Relaxed structures: Pbcn Mo2C(101) on Pnma PtSi(100)

1 cell of Mo2C(101) on 2 of PtSi(100), with [010] along [001]; the film is strained by +2.6% and −1.9% in the plane and +0.1% along its normal. The learned potential PET-MAD placed the film on the substrate, for up to three pairs of terminations. DFT then relaxed up to 6 Å on each side of the interface, with the rest of the substrate held and the rest of the film rigid, and the same atoms of each slab alone.

The interface (14 C, 28 Mo, 20 Pt and 20 Si atoms), relaxed in r2SCAN+rVV10:
82
Lattice="0 5.9317 0 -7.2123 0 0 0 0 40.32" pbc="T T F"
Si -6.319 0.511 7.398
Si -2.713 0.511 7.398
Pt -4.517 1.81 8.213
Pt -0.911 1.81 8.213
Pt -6.318 4.213 8.32
Pt -2.712 4.213 8.32
Si -4.513 5.472 9.162
Si -0.907 5.472 9.162
Si -6.315 2.467 9.994
Si -2.709 2.467 9.994
Pt -4.513 1.109 11.051
Pt -0.907 1.109 11.051
Pt -6.318 4.755 11.139
Pt -2.712 4.755 11.139
Si -4.513 3.408 12.014
Si -0.907 3.408 12.014
Si -6.311 0.491 12.881
Si -2.705 0.491 12.881
Pt -4.508 1.819 13.847
Pt -0.901 1.819 13.847
Pt -6.311 4.113 13.904
Pt -2.705 4.113 13.904
Si -4.508 5.441 14.87
Si -0.901 5.441 14.87
Si -6.298 2.503 15.713
Si -2.673 2.519 15.721
Pt -4.469 1.188 16.63
Pt -0.873 1.192 16.567
Pt -6.301 4.808 16.625
Pt -2.681 4.824 16.678
Si -4.51 3.441 17.662
Si -0.928 3.583 17.883
Si -2.771 0.43 18.55
Si -6.319 0.356 18.562
Pt -0.915 1.64 19.273
Pt -6.212 4.047 19.354
Pt -4.575 1.709 19.457
Pt -2.981 4.147 19.47
Si -4.536 5.641 20.628
Si -1.185 0.101 21.142
Mo -1.107 3.432 21.214
Mo -6.104 1.599 21.953
Mo -6.19 4.565 22.101
C -1.021 1.685 22.34
C -4.685 3.084 22.29
Mo -3.168 1.612 22.509
Mo -3.216 4.553 22.468
Mo -0.863 0.199 23.823
Mo -0.856 3.12 23.836
C -3.003 0.15 23.97
C -6.596 4.624 24.142
Mo -5.119 0.197 24.266
Mo -5.13 3.114 24.341
Mo -2.876 1.586 25.542
Mo -2.889 4.575 25.484
C -4.991 1.58 25.806
C -1.422 3.108 25.834
Mo -7.12 1.611 26.089
Mo -7.112 4.551 26.135
Mo -4.828 0.137 27.307
Mo -4.852 3.116 27.267
C -6.947 0.144 27.558
C -3.338 4.567 27.559
Mo -1.852 0.15 27.803
Mo -1.832 3.121 27.853
Mo -6.813 4.546 28.983
Mo -6.79 1.565 29.065
C -1.69 1.608 29.325
C -5.323 3.084 29.306
Mo -3.795 1.618 29.539
Mo -3.841 4.562 29.588
Mo -1.496 0.138 30.839
Mo -1.467 3.122 30.84
C -3.661 0.133 31.027
C -0.018 4.596 31.14
Mo -5.8 0.132 31.184
Mo -5.746 3.136 31.329
Mo -3.386 4.361 32.246
Mo -3.709 1.592 32.421
C -5.765 1.527 32.74
Mo -0.638 1.575 32.76
C -2.116 2.934 32.943

The strained slab of Pbcn Mo2C(101) alone (14 C and 28 Mo atoms), relaxed in r2SCAN+rVV10:
42
Lattice="0 5.9317 0 -7.2123 0 0 0 0 25.6" pbc="T T F"
Mo -1.187 3.536 6.974
C -1.135 1.642 7.735
C -4.73 3.014 7.676
Mo -6.185 4.492 7.766
Mo -6.194 1.551 7.921
Mo -3.194 1.703 8.318
Mo -3.244 4.355 8.398
Mo -0.922 0.17 9.295
Mo -0.922 3.098 9.422
C -3.029 0.105 9.654
C -6.629 4.585 9.731
Mo -5.172 0.167 9.908
Mo -5.145 3.09 9.983
Mo -2.88 4.562 11.135
Mo -2.906 1.573 11.162
C -5.021 1.571 11.442
C -1.431 3.068 11.473
Mo -7.148 1.566 11.721
Mo -7.14 4.532 11.751
Mo -4.856 0.114 12.946
Mo -4.88 3.094 12.906
C -6.975 0.121 13.197
C -3.366 4.545 13.198
Mo -1.88 0.127 13.442
Mo -1.86 3.098 13.492
Mo -6.841 4.523 14.622
Mo -6.818 1.543 14.704
C -5.351 3.062 14.945
C -1.718 1.586 14.964
Mo -3.823 1.595 15.178
Mo -3.869 4.539 15.227
Mo -1.524 0.116 16.478
Mo -1.495 3.099 16.479
C -3.689 0.11 16.666
Mo -5.828 0.11 16.823
C -0.045 4.574 16.779
Mo -5.774 3.114 16.968
Mo -3.414 4.338 17.885
Mo -3.737 1.569 18.06
C -5.793 1.504 18.379
Mo -0.666 1.552 18.399
C -2.144 2.911 18.582

The interface (14 C, 28 Mo, 20 Pt and 20 Si atoms), relaxed in r2SCAN+rVV10:
82
Lattice="0 5.9317 0 -7.2123 0 0 0 0 38.4" pbc="T T F"
Si -6.319 0.511 6.587
Si -2.713 0.511 6.587
Pt -4.517 1.81 7.402
Pt -0.911 1.81 7.402
Pt -6.318 4.213 7.509
Pt -2.712 4.213 7.509
Si -4.513 5.472 8.351
Si -0.907 5.472 8.351
Si -6.315 2.467 9.183
Si -2.709 2.467 9.183
Pt -4.513 1.109 10.239
Pt -0.907 1.109 10.239
Pt -6.318 4.755 10.328
Pt -2.712 4.755 10.328
Si -4.513 3.408 11.203
Si -0.907 3.408 11.203
Si -6.311 0.491 12.069
Si -2.705 0.491 12.069
Pt -4.508 1.819 13.035
Pt -0.901 1.819 13.035
Pt -6.311 4.113 13.092
Pt -2.705 4.113 13.092
Si -4.508 5.441 14.059
Si -0.901 5.441 14.059
Si -6.283 2.497 14.885
Si -2.716 2.498 14.895
Pt -0.885 1.196 15.769
Pt -6.288 4.808 15.844
Pt -2.723 4.809 15.787
Pt -4.5 1.179 15.888
Si -0.894 3.501 16.86
Si -4.537 3.404 16.986
Si -6.296 0.429 17.697
Si -2.733 0.442 17.745
Pt -2.724 4.078 18.429
Pt -0.888 1.742 18.505
Pt -6.292 4.122 18.619
Pt -4.547 1.582 18.781
Si -0.728 5.665 19.728
Si -4.555 5.116 19.952
C -4.586 1.442 20.893
Mo -2.452 1.45 20.872
Mo -2.351 4.366 20.999
C -0.965 2.857 21.133
Mo -6.653 1.486 21.353
Mo -6.751 4.371 21.458
Mo -4.406 2.91 22.504
Mo -4.401 5.902 22.46
C -6.504 0.001 22.825
C -2.92 4.416 22.928
Mo -1.42 0.017 23.094
Mo -1.421 2.936 23.199
Mo -6.363 1.434 24.334
Mo -6.369 4.4 24.29
C -4.901 2.926 24.546
C -1.267 1.407 24.621
Mo -3.406 1.457 24.873
Mo -3.417 4.386 24.907
Mo -1.165 2.948 26.053
Mo -1.141 5.9 26.093
C -6.863 4.399 26.345
C -3.26 5.907 26.343
Mo -5.357 2.952 26.638
Mo -5.377 5.913 26.588
Mo -3.094 1.418 27.83
Mo -3.121 4.386 27.796
C -5.219 1.433 28.067
C -1.636 2.927 28.119
Mo -0.113 1.456 28.336
Mo -0.141 4.388 28.377
Mo -5.046 0.006 29.603
Mo -5.104 2.915 29.562
C -3.569 4.402 29.847
C -7.183 5.923 29.825
Mo -2.079 5.913 30.041
Mo -2.031 2.978 30.175
Mo -6.886 4.276 31.073
Mo -7.139 1.529 31.211
Mo -4.037 1.365 31.625
C -1.99 1.392 31.58
Mo -4.254 4.412 31.713
C -5.563 2.807 31.845

The strained slab of Pbcn Mo2C(101) alone (14 C and 28 Mo atoms), relaxed in r2SCAN+rVV10:
42
Lattice="0 5.9317 0 -7.2123 0 0 0 0 25.6" pbc="T T F"
C -0.924 2.798 7.261
Mo -2.167 4.47 7.435
C -4.566 1.404 7.514
Mo -2.513 1.447 7.578
Mo -6.568 1.514 7.89
Mo -6.794 4.24 8.099
Mo -4.431 2.999 8.982
Mo -4.42 5.919 9.065
C -6.517 0.011 9.292
C -2.905 4.428 9.28
Mo -1.399 2.93 9.546
Mo -1.43 0.02 9.562
Mo -6.378 1.462 10.786
Mo -6.327 4.433 10.758
C -4.864 2.944 11.017
C -1.275 1.453 11.073
Mo -3.401 1.446 11.337
Mo -3.356 4.399 11.34
Mo -1.139 2.966 12.509
Mo -1.115 5.918 12.55
C -6.837 4.417 12.801
C -3.234 5.925 12.8
Mo -5.351 -0.001 13.045
Mo -5.331 2.971 13.095
Mo -3.067 1.437 14.286
Mo -3.095 4.404 14.253
C -5.193 1.451 14.523
C -1.609 2.946 14.575
Mo -0.087 1.474 14.793
Mo -0.115 4.406 14.833
Mo -5.078 2.934 16.019
Mo -5.02 0.024 16.059
C -7.157 0.01 16.282
C -3.543 4.42 16.304
Mo -2.052 0 16.498
Mo -2.005 2.996 16.632
Mo -6.86 4.294 17.529
Mo -7.113 1.547 17.668
C -1.964 1.41 18.037
Mo -4.011 1.383 18.082
Mo -4.228 4.43 18.17
C -5.537 2.825 18.302

The interface (14 C, 28 Mo, 20 Pt and 20 Si atoms), relaxed in r2SCAN+rVV10:
82
Lattice="0 5.9317 0 -7.2123 0 0 0 0 40.32" pbc="T T F"
Si -6.319 0.511 7.428
Si -2.713 0.511 7.428
Pt -4.517 1.81 8.243
Pt -0.911 1.81 8.243
Pt -6.318 4.213 8.35
Pt -2.712 4.213 8.35
Si -4.513 5.472 9.192
Si -0.907 5.472 9.192
Si -6.315 2.467 10.024
Si -2.709 2.467 10.024
Pt -4.513 1.109 11.08
Pt -0.907 1.109 11.08
Pt -6.318 4.755 11.169
Pt -2.712 4.755 11.169
Si -4.513 3.408 12.044
Si -0.907 3.408 12.044
Si -6.311 0.491 12.91
Si -2.705 0.491 12.91
Pt -4.508 1.819 13.877
Pt -0.901 1.819 13.877
Pt -6.311 4.113 13.934
Pt -2.705 4.113 13.934
Si -4.508 5.441 14.9
Si -0.901 5.441 14.9
Si -6.334 2.482 15.715
Si -2.671 2.476 15.709
Pt -4.502 1.187 16.632
Pt -6.327 4.812 16.636
Pt -2.686 4.806 16.688
Pt -0.895 1.151 16.751
Si -4.504 3.475 17.613
Si -0.927 3.397 17.738
Si -6.317 0.502 18.588
Si -2.653 0.452 18.603
Pt -4.437 1.814 19.347
Pt -6.329 4.1 19.279
Pt -2.739 4.121 19.391
Pt -0.935 1.805 19.662
Si -0.844 4.228 20.806
Si -4.698 4.287 20.907
Mo -5.975 0.392 21.213
C -0.825 0.288 21.42
C -4.41 1.699 21.452
Mo -2.905 0.186 21.633
Mo -2.929 3.048 21.989
Mo -0.666 1.786 22.909
C -6.464 3.297 23.208
C -2.801 4.775 23.246
Mo -0.694 4.835 23.18
Mo -5 1.818 23.489
Mo -4.93 4.676 23.475
Mo -2.662 0.361 24.71
Mo -2.655 3.261 24.707
C -4.775 0.294 24.929
C -1.151 1.799 24.977
Mo -6.864 0.329 25.265
Mo -6.888 3.258 25.279
Mo -4.605 1.812 26.428
Mo -4.629 4.788 26.467
C -3.132 3.29 26.738
C -6.742 4.798 26.737
Mo -1.626 1.844 27.032
Mo -1.647 4.804 26.982
Mo -6.591 0.329 28.21
Mo -6.588 3.276 28.175
C -1.502 0.325 28.471
C -5.087 1.821 28.459
Mo -3.616 0.313 28.766
Mo -3.613 3.281 28.794
Mo -1.37 1.836 29.936
Mo -1.345 4.873 30.023
C -7.088 3.338 30.184
C -3.486 4.782 30.277
Mo -5.627 1.802 30.479
Mo -5.597 4.844 30.601
Mo -3.333 0.439 31.603
Mo -3.261 3.162 31.596
Mo -0.328 0.271 32.066
Mo -0.332 3.253 32.144
C -5.386 0.317 32.167
C -1.776 1.777 32.166
Mo -5.3 2.175 32.917

The strained slab of Pbcn Mo2C(101) alone (14 C and 28 Mo atoms), relaxed in r2SCAN+rVV10:
42
Lattice="0 5.9317 0 -7.2123 0 0 0 0 25.6" pbc="T T F"
C -4.266 1.639 7.015
C -0.723 0.274 7.228
Mo -5.856 0.366 7.293
Mo -2.757 0.303 7.546
Mo -3.059 3.139 7.689
Mo -0.728 1.883 8.639
Mo -0.684 4.777 8.737
C -6.446 3.307 8.841
C -2.83 4.799 8.928
Mo -5 1.843 9.077
Mo -4.977 4.75 9.13
Mo -2.673 0.33 10.401
Mo -2.618 3.312 10.366
C -4.794 0.325 10.617
C -1.165 1.808 10.649
Mo -6.889 0.312 10.914
Mo -6.878 3.26 10.971
Mo -4.623 1.847 12.089
Mo -4.626 4.81 12.158
C -3.125 3.3 12.407
C -6.734 4.809 12.406
Mo -1.619 1.854 12.701
Mo -1.639 4.814 12.651
Mo -6.581 3.286 13.844
Mo -6.584 0.34 13.879
C -1.495 0.335 14.139
C -5.079 1.831 14.127
Mo -3.609 0.323 14.434
Mo -3.606 3.291 14.462
Mo -1.363 1.847 15.604
Mo -1.337 4.883 15.691
C -7.081 3.348 15.852
C -3.479 4.792 15.946
Mo -5.619 1.812 16.147
Mo -5.59 4.854 16.269
Mo -3.326 0.449 17.271
Mo -3.254 3.172 17.264
Mo -0.32 0.281 17.735
C -5.379 0.327 17.835
C -1.769 1.787 17.834
Mo -0.325 3.263 17.812
Mo -5.292 2.185 18.585
